Relaxed structures: P63mc BeO(10-10) on P4/mmm Ca3BN3(100)

5 cells of BeO(10-10) on 2 of Ca3BN3(100), with [2-423] along [010]; the film is strained by +2.4% and −4.4% in the plane and +0.5% along its normal. The learned potential PET-MAD placed the film on the substrate, for up to three pairs of terminations. DFT then relaxed up to 6 Å on each side of the interface, with the rest of the substrate held and the rest of the film rigid, and the same atoms of each slab alone.

The interface (14 B, 70 Be, 42 Ca, 42 N and 70 O atoms), relaxed in r2SCAN+rVV10:
238
Lattice="-7.0891 0 0 -3.5446 -8.0988 0 0 0 56" pbc="T T F"
Ca -5.311 -5.928 7.455
Ca -1.775 -2.159 7.455
N -5.314 -8.095 7.564
N -6.989 -5.393 9.098
N -3.642 -5.389 9.098
B -7.088 -4.049 9.065
B -3.542 -4.045 9.065
N -7.187 -2.707 9.095
N -3.446 -2.703 9.095
Ca -7.005 -8.094 9.188
Ca -0.079 -0.001 9.189
Ca -8.86 -5.816 10.701
Ca -5.316 -2.28 10.698
N -5.317 0 10.72
Ca -5.314 -5.805 10.875
Ca -1.772 -2.292 10.874
N -1.772 0 10.878
N -7.106 -5.389 12.6
N -3.53 -5.389 12.601
B -7.088 -4.045 12.599
B -3.543 -4.046 12.6
N -7.072 -2.701 12.599
N -3.559 -2.702 12.6
Ca -7.077 -0.001 12.6
Ca -3.555 -0.001 12.599
Ca -8.861 -5.848 14.346
Ca -5.317 -5.848 14.346
Ca -5.317 -2.25 14.346
Ca -1.772 -2.25 14.346
N -5.317 0 14.346
N -1.772 0 14.346
N -7.089 -5.396 16.118
N -3.545 -5.396 16.118
B -7.089 -4.049 16.118
B -3.545 -4.049 16.118
N -7.089 -2.703 16.118
N -3.545 -2.703 16.118
Ca -3.545 0 16.118
Ca 0 0 16.118
Ca -8.861 -5.848 17.89
Ca -5.317 -5.848 17.89
Ca -5.317 -2.25 17.89
Ca -1.772 -2.25 17.89
N -5.317 0 17.89
N -1.772 0 17.89
N -7.089 -5.396 19.663
N -3.545 -5.396 19.663
B -7.089 -4.049 19.663
B -3.545 -4.049 19.663
N -7.089 -2.703 19.663
N -3.545 -2.703 19.663
Ca -3.545 0 19.663
Ca 0 0 19.663
Ca -8.861 -5.848 21.435
Ca -5.317 -5.848 21.435
Ca -5.317 -2.25 21.435
Ca -1.772 -2.25 21.435
N -5.317 0 21.435
N -1.772 0 21.435
N -7.089 -5.396 23.207
N -3.545 -5.396 23.207
B -7.089 -4.049 23.207
B -3.545 -4.049 23.207
N -7.089 -2.703 23.207
N -3.545 -2.703 23.207
Ca -3.545 0 23.207
Ca 0 0 23.207
Ca -8.861 -5.848 24.979
Ca -5.317 -5.848 24.979
Ca -5.317 -2.25 24.979
Ca -1.772 -2.25 24.979
N -5.317 0 24.979
N -1.772 0 24.979
N -7.069 -5.394 26.705
N -3.551 -5.396 26.708
B -7.09 -4.047 26.711
B -3.546 -4.049 26.717
N -7.111 -2.701 26.713
N -3.54 -2.703 26.721
Ca -3.532 0.001 26.729
Ca -0.014 -0.005 26.728
Ca -8.847 -5.817 28.415
Ca -5.335 -2.279 28.432
N -8.866 -8.097 28.51
Ca -5.297 -5.819 28.611
Ca -1.8 -2.278 28.625
N -1.78 0 28.638
N -7.14 -5.389 30.139
Ca -10.555 -8.058 30.177
N -3.409 -5.37 30.165
B -7.087 -4.045 30.174
B -3.554 -4.031 30.235
N -7.04 -2.701 30.15
N -3.693 -2.689 30.212
Ca -3.635 -0.039 30.181
Ca -8.762 -5.774 31.792
Ca -5.459 -2.287 31.837
N -8.896 -8.097 31.913
Be -8.579 -7.903 33.475
O -7.616 -6.646 33.831
O -2.688 -5.117 33.834
O -4.851 -3.486 33.83
O -6.931 -1.902 33.843
O -1.97 -0.239 33.81
Be -3.678 -6.257 34.094
Be -5.824 -4.612 34.122
Be -7.939 -2.966 34.133
Be -2.96 -1.333 34.064
Be -6.264 -7.122 34.493
Be -3.426 -3.888 34.513
Be -0.553 -0.611 34.458
O -10.125 -7.532 34.614
O -5.142 -5.906 34.603
Be -8.381 -5.555 34.613
O -7.292 -4.288 34.621
O -2.326 -2.675 34.577
Be -5.537 -2.23 34.603
O -4.425 -1.052 34.555
O -6.575 -7.523 36.149
O -3.746 -4.285 36.15
Be -4.126 -0.618 36.142
Be -9.774 -7.156 36.153
O -8.71 -5.911 36.179
Be -4.813 -5.511 36.215
Be -6.949 -3.877 36.23
O -5.869 -2.668 36.173
Be -1.991 -2.247 36.213
O -0.91 -1.06 36.157
Be -5.186 -7.944 36.923
Be -7.312 -6.336 36.937
Be -2.358 -4.708 36.941
Be -4.47 -3.074 36.942
O -3.391 -1.852 36.944
Be -6.61 -1.447 36.938
O -4.093 -6.722 36.958
O -6.222 -5.1 36.957
O -8.356 -3.48 36.956
O -5.508 -0.246 36.952
Be -8.724 -7.934 38.507
O -7.642 -6.719 38.498
Be -3.762 -6.315 38.507
O -2.679 -5.099 38.498
Be -5.888 -4.695 38.507
O -4.806 -3.479 38.498
Be -8.015 -3.075 38.507
O -6.933 -1.859 38.498
Be -3.053 -1.455 38.507
O -1.97 -0.24 38.498
O -10.123 -7.528 39.295
Be -6.243 -7.125 39.287
O -5.16 -5.909 39.295
Be -8.37 -5.505 39.287
O -7.287 -4.289 39.295
Be -3.407 -3.885 39.287
O -2.325 -2.669 39.295
Be -5.534 -2.265 39.287
O -4.452 -1.049 39.295
Be -0.571 -0.645 39.287
O -6.578 -7.529 40.839
Be -9.787 -7.125 40.848
O -8.705 -5.909 40.839
Be -4.825 -5.505 40.848
O -3.743 -4.289 40.839
Be -6.952 -3.885 40.848
O -5.869 -2.669 40.839
Be -1.989 -2.265 40.848
O -0.907 -1.05 40.839
Be -4.116 -0.645 40.848
Be -5.179 -7.934 41.628
O -4.097 -6.719 41.636
Be -7.306 -6.315 41.628
O -6.224 -5.099 41.636
Be -2.344 -4.695 41.628
O -8.351 -3.479 41.636
Be -4.471 -3.075 41.628
O -3.388 -1.859 41.636
Be -6.597 -1.455 41.628
O -5.515 -0.239 41.636
Be -8.724 -7.934 43.189
O -7.642 -6.719 43.18
Be -3.762 -6.315 43.189
O -2.679 -5.099 43.18
Be -5.888 -4.695 43.189
O -4.806 -3.479 43.18
Be -8.015 -3.075 43.189
O -6.933 -1.859 43.18
Be -3.053 -1.455 43.189
O -1.97 -0.24 43.18
O -10.123 -7.528 43.977
Be -6.243 -7.125 43.969
O -5.16 -5.909 43.977
Be -8.37 -5.505 43.969
O -7.287 -4.289 43.977
Be -3.407 -3.885 43.969
O -2.325 -2.669 43.977
Be -5.534 -2.265 43.969
O -4.452 -1.049 43.977
Be -0.571 -0.645 43.969
O -6.577 -7.533 45.518
Be -9.797 -7.131 45.538
O -8.704 -5.914 45.518
Be -4.834 -5.512 45.538
O -3.741 -4.294 45.518
Be -6.961 -3.892 45.538
O -5.868 -2.674 45.518
Be -1.999 -2.272 45.538
O -0.905 -1.054 45.518
Be -4.125 -0.652 45.538
Be -5.171 -7.928 46.261
O -4.101 -6.72 46.306
Be -7.297 -6.308 46.261
O -6.228 -5.1 46.306
Be -2.335 -4.688 46.261
O -8.354 -3.48 46.306
Be -4.462 -3.069 46.261
O -3.392 -1.861 46.306
Be -6.588 -1.449 46.261
O -5.519 -0.241 46.306
O -7.633 -6.729 47.874
O -2.671 -5.109 47.874
O -4.797 -3.489 47.874
O -6.924 -1.869 47.874
O -1.962 -0.25 47.874
Be -8.741 -7.938 47.96
Be -3.779 -6.318 47.96
Be -5.905 -4.699 47.96
Be -8.032 -3.079 47.96
Be -3.07 -1.459 47.96
Be -6.154 -7.021 48.373
Be -8.281 -5.402 48.373
Be -3.318 -3.782 48.373
Be -5.445 -2.162 48.373
Be -0.483 -0.542 48.373
O -10.137 -7.54 48.618
O -5.174 -5.92 48.618
O -7.301 -4.3 48.618
O -2.339 -2.68 48.618
O -4.465 -1.061 48.618

The strained slab of P63mc BeO(10-10) alone (70 Be and 70 O atoms), relaxed in r2SCAN+rVV10:
140
Lattice="-7.0891 0 0 -3.5446 -8.0988 0 0 0 28" pbc="T T F"
O -7.659 -6.74 6.609
O -2.697 -5.121 6.608
O -4.823 -3.501 6.609
O -6.95 -1.881 6.609
O -1.987 -0.262 6.609
Be -8.638 -7.84 6.844
Be -3.676 -6.221 6.844
Be -5.803 -4.601 6.844
Be -7.929 -2.981 6.844
Be -2.967 -1.362 6.844
O -10.116 -7.545 7.348
Be -6.262 -7.137 7.26
O -5.153 -5.925 7.349
Be -8.388 -5.517 7.26
O -7.28 -4.306 7.349
Be -3.426 -3.898 7.259
O -2.317 -2.686 7.348
Be -5.553 -2.278 7.26
O -4.444 -1.066 7.348
Be -0.59 -0.658 7.26
O -6.583 -7.539 8.926
O -8.71 -5.919 8.926
O -3.748 -4.3 8.926
O -5.874 -2.68 8.926
O -0.912 -1.06 8.926
Be -9.782 -7.129 8.967
Be -4.819 -5.509 8.967
Be -6.946 -3.889 8.967
Be -1.983 -2.27 8.967
Be -4.11 -0.65 8.967
Be -5.192 -7.954 9.694
O -4.097 -6.732 9.714
Be -7.319 -6.334 9.694
O -6.224 -5.112 9.714
Be -2.357 -4.714 9.694
O -8.351 -3.492 9.714
Be -4.484 -3.094 9.694
O -3.388 -1.872 9.714
Be -6.61 -1.475 9.694
O -5.515 -0.253 9.714
Be -8.726 -7.945 11.269
O -7.644 -6.729 11.26
Be -3.764 -6.325 11.269
O -2.682 -5.109 11.26
Be -5.891 -4.705 11.269
O -4.809 -3.49 11.26
Be -8.018 -3.086 11.269
O -6.935 -1.87 11.26
Be -3.055 -1.466 11.269
O -1.973 -0.25 11.26
Be -6.245 -7.135 12.049
Be -8.372 -5.515 12.049
Be -3.41 -3.895 12.049
Be -5.536 -2.276 12.049
Be -0.574 -0.656 12.049
O -10.125 -7.539 12.057
O -5.163 -5.919 12.057
O -7.29 -4.299 12.057
O -2.327 -2.68 12.057
O -4.454 -1.06 12.057
O -6.581 -7.539 13.601
Be -9.79 -7.135 13.61
O -8.708 -5.919 13.601
Be -4.827 -5.515 13.61
O -3.745 -4.299 13.601
Be -6.954 -3.895 13.61
O -5.872 -2.68 13.601
Be -1.992 -2.276 13.61
O -0.91 -1.06 13.601
Be -4.119 -0.656 13.61
Be -5.182 -7.945 14.39
O -4.099 -6.729 14.398
Be -7.309 -6.325 14.39
O -6.226 -5.109 14.398
Be -2.346 -4.705 14.39
O -8.353 -3.489 14.398
Be -4.473 -3.086 14.39
O -3.391 -1.87 14.398
Be -6.6 -1.466 14.39
O -5.517 -0.25 14.398
O -7.644 -6.729 15.942
O -2.682 -5.109 15.942
O -4.809 -3.49 15.942
O -6.935 -1.87 15.942
O -1.973 -0.25 15.942
Be -8.726 -7.945 15.951
Be -3.764 -6.325 15.951
Be -5.891 -4.705 15.951
Be -8.018 -3.086 15.951
Be -3.055 -1.466 15.951
O -10.125 -7.539 16.739
Be -6.245 -7.135 16.731
O -5.163 -5.919 16.739
Be -8.372 -5.515 16.731
O -7.29 -4.299 16.739
Be -3.41 -3.895 16.731
O -2.327 -2.68 16.739
Be -5.536 -2.276 16.731
O -4.454 -1.06 16.739
Be -0.574 -0.656 16.731
O -6.579 -7.544 18.281
Be -9.799 -7.142 18.3
O -8.706 -5.924 18.281
Be -4.837 -5.522 18.3
O -3.744 -4.304 18.281
Be -6.963 -3.902 18.3
O -5.87 -2.685 18.281
Be -2.001 -2.282 18.3
O -0.908 -1.065 18.281
Be -4.128 -0.663 18.3
Be -5.173 -7.938 19.023
Be -7.3 -6.319 19.023
Be -2.338 -4.699 19.023
Be -4.464 -3.079 19.023
Be -6.591 -1.459 19.023
O -4.104 -6.73 19.068
O -6.23 -5.111 19.068
O -8.357 -3.491 19.068
O -3.394 -1.871 19.068
O -5.521 -0.251 19.068
O -7.635 -6.739 20.636
O -2.673 -5.119 20.636
O -4.8 -3.5 20.636
O -6.926 -1.88 20.636
O -1.964 -0.26 20.636
Be -8.743 -7.949 20.722
Be -3.781 -6.329 20.722
Be -5.908 -4.709 20.722
Be -8.035 -3.089 20.722
Be -3.072 -1.47 20.722
Be -6.157 -7.032 21.135
Be -8.283 -5.412 21.135
Be -3.321 -3.792 21.135
Be -5.448 -2.172 21.135
Be -0.485 -0.553 21.135
O -10.139 -7.55 21.38
O -5.177 -5.93 21.38
O -7.303 -4.311 21.38
O -2.341 -2.691 21.38
O -4.468 -1.071 21.38
